Relaxed crystal structures

Sr5EuYAl(BO3)6 (P1), relaxed in r2SCAN:
{"group": "P1", "cell": {"a": 7.641, "b": 7.648, "c": 7.643, "alpha": 105.31, "beta": 105.37, "gamma": 105.33}, "sites": [["Eu", "1a", 0.3457, 0.7337, 0.8303], ["Sr", "1a", 0.6531, 0.2639, 0.1672], ["Sr", "1a", 0.8321, 0.3465, 0.7349], ["Sr", "1a", 0.1679, 0.6537, 0.2646], ["Sr", "1a", 0.7347, 0.8317, 0.346], ["Sr", "1a", 0.265, 0.1679, 0.6535], ["Y", "1a", 0.0007, 0.0002, 0], ["Al", "1a", 0.5002, 0.5, 0.4999], ["B", "1a", 0.3017, 0.3777, 0.0539], ["B", "1a", 0.6982, 0.6238, 0.9463], ["B", "1a", 0.0537, 0.3012, 0.3765], ["B", "1a", 0.9469, 0.6983, 0.6239], ["B", "1a", 0.3768, 0.0539, 0.3012], ["B", "1a", 0.6232, 0.946, 0.699], ["O", "1a", 0.2043, 0.4505, 0.9314], ["O", "1a", 0.7956, 0.5512, 0.0689], ["O", "1a", 0.9314, 0.2034, 0.4491], ["O", "1a", 0.07, 0.7961, 0.552], ["O", "1a", 0.4494, 0.9317, 0.2032], ["O", "1a", 0.5505, 0.0686, 0.7961], ["O", "1a", 0.1822, 0.99, 0.2814], ["O", "1a", 0.8179, 0.0098, 0.719], ["O", "1a", 0.2811, 0.1832, 0.99], ["O", "1a", 0.7189, 0.8185, 0.0096], ["O", "1a", 0.9901, 0.2811, 0.1819], ["O", "1a", 0.0103, 0.7189, 0.8188], ["O", "1a", 0.4298, 0.4972, 0.2393], ["O", "1a", 0.5701, 0.5037, 0.7609], ["O", "1a", 0.239, 0.4296, 0.4967], ["O", "1a", 0.7616, 0.5704, 0.5037], ["O", "1a", 0.4969, 0.239, 0.4296], ["O", "1a", 0.503, 0.7609, 0.5703]]}

NaSr4GdYAl(BO3)6 (P1), relaxed in r2SCAN:
{"group": "P1", "cell": {"a": 7.529, "b": 7.618, "c": 7.573, "alpha": 105.33, "beta": 105.01, "gamma": 105.4}, "sites": [["Gd", "1a", 0.3519, 0.7451, 0.8325], ["Na", "1a", 0.6532, 0.2711, 0.1528], ["Sr", "1a", 0.8361, 0.3462, 0.7303], ["Sr", "1a", 0.1609, 0.6495, 0.2624], ["Sr", "1a", 0.7332, 0.8321, 0.3428], ["Sr", "1a", 0.2717, 0.1699, 0.6533], ["Y", "1a", -0.0044, 0.0078, 0.0077], ["Al", "1a", 0.5026, 0.4947, 0.4938], ["B", "1a", 0.3119, 0.3876, 0.0524], ["B", "1a", 0.6942, 0.6169, 0.9413], ["B", "1a", 0.0491, 0.3005, 0.3819], ["B", "1a", 0.9581, 0.7034, 0.6323], ["B", "1a", 0.3797, 0.0536, 0.2863], ["B", "1a", 0.6216, 0.9438, 0.704], ["O", "1a", 0.2332, 0.4727, 0.9264], ["O", "1a", 0.8015, 0.5566, 0.0682], ["O", "1a", 0.9423, 0.1918, 0.4608], ["O", "1a", 0.0934, 0.7971, 0.5657], ["O", "1a", 0.442, 0.9249, 0.1765], ["O", "1a", 0.5413, 0.0544, 0.8071], ["O", "1a", 0.1849, 0.99, 0.2781], ["O", "1a", 0.8158, 0.0118, 0.7193], ["O", "1a", 0.2691, 0.1897, 0.987], ["O", "1a", 0.6991, 0.8085, -0.0032], ["O", "1a", 0.9802, 0.2811, 0.1875], ["O", "1a", 0.0282, 0.7235, 0.8294], ["O", "1a", 0.4315, 0.5045, 0.2414], ["O", "1a", 0.5685, 0.4934, 0.755], ["O", "1a", 0.2368, 0.4371, 0.5008], ["O", "1a", 0.7708, 0.5834, 0.5139], ["O", "1a", 0.5037, 0.2357, 0.4199], ["O", "1a", 0.5001, 0.757, 0.5781]]}

Sr5GdYAl(BO3)6 (P1), relaxed in r2SCAN:
{"group": "P1", "cell": {"a": 7.518, "b": 7.735, "c": 7.716, "alpha": 106.63, "beta": 105.05, "gamma": 105.23}, "sites": [["Gd", "1a", 0.3636, 0.7374, 0.837], ["Sr", "1a", 0.6524, 0.2691, 0.167], ["Sr", "1a", 0.8397, 0.342, 0.7266], ["Sr", "1a", 0.171, 0.6579, 0.2723], ["Sr", "1a", 0.7276, 0.8405, 0.3575], ["Sr", "1a", 0.278, 0.1568, 0.6497], ["Y", "1a", -0.0059, -0.0009, -0.0017], ["Al", "1a", 0.4999, 0.4959, 0.5009], ["B", "1a", 0.3052, 0.3893, 0.053], ["B", "1a", 0.7003, 0.609, 0.9477], ["B", "1a", 0.054, 0.2967, 0.382], ["B", "1a", 0.9555, 0.701, 0.624], ["B", "1a", 0.3769, 0.0509, 0.2915], ["B", "1a", 0.6027, 0.9497, 0.6873], ["O", "1a", 0.2276, 0.4756, 0.9349], ["O", "1a", 0.8054, 0.5399, 0.0635], ["O", "1a", 0.9289, 0.1933, 0.4471], ["O", "1a", 0.0752, 0.7978, 0.5501], ["O", "1a", 0.4446, 0.9354, 0.1721], ["O", "1a", 0.531, 0.0384, 0.828], ["O", "1a", 0.1802, 0.9842, 0.2743], ["O", "1a", 0.8115, 0.0138, 0.7297], ["O", "1a", 0.2671, 0.1936, 0.9827], ["O", "1a", 0.7104, 0.7997, 0.0133], ["O", "1a", 0.994, 0.28, 0.1904], ["O", "1a", 0.0334, 0.7236, 0.8175], ["O", "1a", 0.4308, 0.5036, 0.2429], ["O", "1a", 0.5723, 0.489, 0.7605], ["O", "1a", 0.2386, 0.4282, 0.5094], ["O", "1a", 0.766, 0.5745, 0.5099], ["O", "1a", 0.4946, 0.2415, 0.4124], ["O", "1a", 0.4967, 0.745, 0.591]]}

Sr5GdYAl(BNO2)(BO3)5 (P1), relaxed in r2SCAN:
{"group": "P1", "cell": {"a": 7.574, "b": 7.632, "c": 7.609, "alpha": 105.31, "beta": 105.03, "gamma": 105.07}, "sites": [["Gd", "1a", 0.3435, 0.7147, 0.8076], ["Sr", "1a", 0.6533, 0.2598, 0.1668], ["Sr", "1a", 0.8397, 0.3504, 0.7298], ["Sr", "1a", 0.1655, 0.6461, 0.2683], ["Sr", "1a", 0.7333, 0.8324, 0.3468], ["Sr", "1a", 0.2611, 0.1682, 0.6472], ["Y", "1a", 0.0033, 0.0022, 0.006], ["Al", "1a", 0.4914, 0.4936, 0.4973], ["B", "1a", 0.3093, 0.3843, 0.0531], ["B", "1a", 0.6979, 0.6203, 0.9468], ["B", "1a", 0.0513, 0.3071, 0.3829], ["B", "1a", 0.952, 0.6991, 0.6237], ["B", "1a", 0.3753, 0.0471, 0.2943], ["B", "1a", 0.6257, 0.9486, 0.7071], ["O", "1a", 0.2249, 0.4684, 0.9317], ["O", "1a", 0.8014, 0.5553, 0.0726], ["O", "1a", 0.9172, 0.1921, 0.4387], ["O", "1a", 0.072, 0.8016, 0.5516], ["O", "1a", 0.4453, 0.928, 0.1857], ["O", "1a", 0.5389, 0.0535, 0.8067], ["O", "1a", 0.1815, 0.9829, 0.2797], ["O", "1a", 0.8197, 0.0192, 0.7276], ["O", "1a", 0.2749, 0.188, 0.9866], ["O", "1a", 0.7055, 0.8118, 0.0007], ["O", "1a", 0.9896, 0.2775, 0.1799], ["O", "1a", 0.03, 0.7187, 0.819], ["O", "1a", 0.4373, 0.4981, 0.239], ["O", "1a", 0.5723, 0.4977, 0.7626], ["N", "1a", 0.2329, 0.4482, 0.5137], ["O", "1a", 0.7656, 0.5715, 0.5111], ["O", "1a", 0.4962, 0.2312, 0.4268], ["O", "1a", 0.5102, 0.7646, 0.5753]]}

KSr4GdYAl(BO3)6 (P1), relaxed in r2SCAN:
{"group": "P1", "cell": {"a": 7.643, "b": 7.625, "c": 7.609, "alpha": 105.22, "beta": 105.45, "gamma": 105.3}, "sites": [["Gd", "1a", 0.3526, 0.7378, 0.8279], ["K", "1a", 0.6588, 0.2703, 0.1635], ["Sr", "1a", 0.838, 0.3485, 0.7309], ["Sr", "1a", 0.1697, 0.6529, 0.2624], ["Sr", "1a", 0.7359, 0.8332, 0.3442], ["Sr", "1a", 0.2717, 0.168, 0.6523], ["Y", "1a", -0.0015, 0.0025, 0.0047], ["Al", "1a", 0.5033, 0.4935, 0.4963], ["B", "1a", 0.3089, 0.3844, 0.0517], ["B", "1a", 0.7, 0.6253, 0.9418], ["B", "1a", 0.059, 0.3021, 0.3818], ["B", "1a", 0.9582, 0.701, 0.6277], ["B", "1a", 0.3784, 0.0512, 0.2931], ["B", "1a", 0.6181, 0.9405, 0.6991], ["O", "1a", 0.2358, 0.4746, 0.9285], ["O", "1a", 0.8207, 0.5741, 0.0654], ["O", "1a", 0.9445, 0.1962, 0.4555], ["O", "1a", 0.0841, 0.792, 0.5538], ["O", "1a", 0.4407, 0.9219, 0.1864], ["O", "1a", 0.5314, 0.0468, 0.7934], ["O", "1a", 0.1847, 0.9899, 0.2782], ["O", "1a", 0.8109, 0.0122, 0.7196], ["O", "1a", 0.2613, 0.1861, 0.9804], ["O", "1a", 0.6968, 0.8142, -0.0029], ["O", "1a", 1.0039, 0.283, 0.1879], ["O", "1a", 0.0358, 0.7237, 0.8242], ["O", "1a", 0.4309, 0.4976, 0.2409], ["O", "1a", 0.5707, 0.4969, 0.7597], ["O", "1a", 0.2422, 0.4389, 0.508], ["O", "1a", 0.7695, 0.5826, 0.5176], ["O", "1a", 0.4996, 0.2326, 0.4308], ["O", "1a", 0.5018, 0.7522, 0.5754]]}

NaSr4YAlCm(BO3)6 (P1), relaxed in r2SCAN:
{"group": "P1", "cell": {"a": 7.551, "b": 7.622, "c": 7.592, "alpha": 105.46, "beta": 104.97, "gamma": 105.36}, "sites": [["Cm", "1a", 0.3509, 0.743, 0.8318], ["Na", "1a", 0.6546, 0.2737, 0.1537], ["Sr", "1a", 0.833, 0.3448, 0.7298], ["Sr", "1a", 0.161, 0.6491, 0.2618], ["Sr", "1a", 0.7343, 0.8322, 0.3436], ["Sr", "1a", 0.2709, 0.1699, 0.6534], ["Y", "1a", -0.0034, 0.0086, 0.008], ["Al", "1a", 0.5025, 0.4948, 0.493], ["B", "1a", 0.3106, 0.3841, 0.0527], ["B", "1a", 0.696, 0.6186, 0.9421], ["B", "1a", 0.0495, 0.301, 0.3825], ["B", "1a", 0.9549, 0.7024, 0.6309], ["B", "1a", 0.3797, 0.0535, 0.2886], ["B", "1a", 0.6237, 0.9448, 0.7018], ["O", "1a", 0.2275, 0.4666, 0.9269], ["O", "1a", 0.8014, 0.5553, 0.0664], ["O", "1a", 0.9433, 0.1934, 0.4619], ["O", "1a", 0.0898, 0.7964, 0.5645], ["O", "1a", 0.4433, 0.924, 0.1819], ["O", "1a", 0.5445, 0.0582, 0.8031], ["O", "1a", 0.1847, 0.9901, 0.278], ["O", "1a", 0.8182, 0.0111, 0.7192], ["O", "1a", 0.2717, 0.1867, 0.9876], ["O", "1a", 0.7041, 0.8113, 0.0004], ["O", "1a", 0.9807, 0.2815, 0.1886], ["O", "1a", 0.0229, 0.7223, 0.8276], ["O", "1a", 0.4307, 0.5027, 0.2405], ["O", "1a", 0.5674, 0.4972, 0.7561], ["O", "1a", 0.2374, 0.4373, 0.5005], ["O", "1a", 0.7689, 0.5814, 0.5117], ["O", "1a", 0.5027, 0.236, 0.4216], ["O", "1a", 0.5021, 0.7583, 0.5749]]}

NaSr4GdYAl(BO3)6 (P1), relaxed in r2SCAN0:
{"group": "P1", "cell": {"a": 7.498, "b": 7.583, "c": 7.541, "alpha": 105.38, "beta": 104.99, "gamma": 105.38}, "sites": [["Gd", "1a", 0.3517, 0.7445, 0.832], ["Na", "1a", 0.6541, 0.2721, 0.153], ["Sr", "1a", 0.8357, 0.346, 0.7299], ["Sr", "1a", 0.1612, 0.6497, 0.2624], ["Sr", "1a", 0.7332, 0.832, 0.3429], ["Sr", "1a", 0.272, 0.1699, 0.6534], ["Y", "1a", -0.0046, 0.0078, 0.0077], ["Al", "1a", 0.5027, 0.4947, 0.4936], ["B", "1a", 0.3118, 0.3873, 0.0527], ["B", "1a", 0.6943, 0.6171, 0.9408], ["B", "1a", 0.0499, 0.3011, 0.3825], ["B", "1a", 0.9574, 0.7032, 0.6319], ["B", "1a", 0.3798, 0.054, 0.2863], ["B", "1a", 0.6215, 0.9434, 0.7036], ["O", "1a", 0.2333, 0.4726, 0.9273], ["O", "1a", 0.8016, 0.5567, 0.067], ["O", "1a", 0.9434, 0.1921, 0.461], ["O", "1a", 0.0923, 0.7965, 0.5653], ["O", "1a", 0.442, 0.9253, 0.177], ["O", "1a", 0.5413, 0.0537, 0.8066], ["O", "1a", 0.1854, 0.9906, 0.2779], ["O", "1a", 0.8153, 0.0113, 0.7191], ["O", "1a", 0.269, 0.1898, 0.9871], ["O", "1a", 0.6992, 0.8082, -0.0035], ["O", "1a", 0.9812, 0.2818, 0.1886], ["O", "1a", 0.0274, 0.7234, 0.8284], ["O", "1a", 0.4312, 0.5039, 0.2415], ["O", "1a", 0.5685, 0.4941, 0.7548], ["O", "1a", 0.2371, 0.4375, 0.5014], ["O", "1a", 0.7704, 0.5834, 0.5139], ["O", "1a", 0.5033, 0.2359, 0.42], ["O", "1a", 0.5004, 0.7569, 0.578]]}
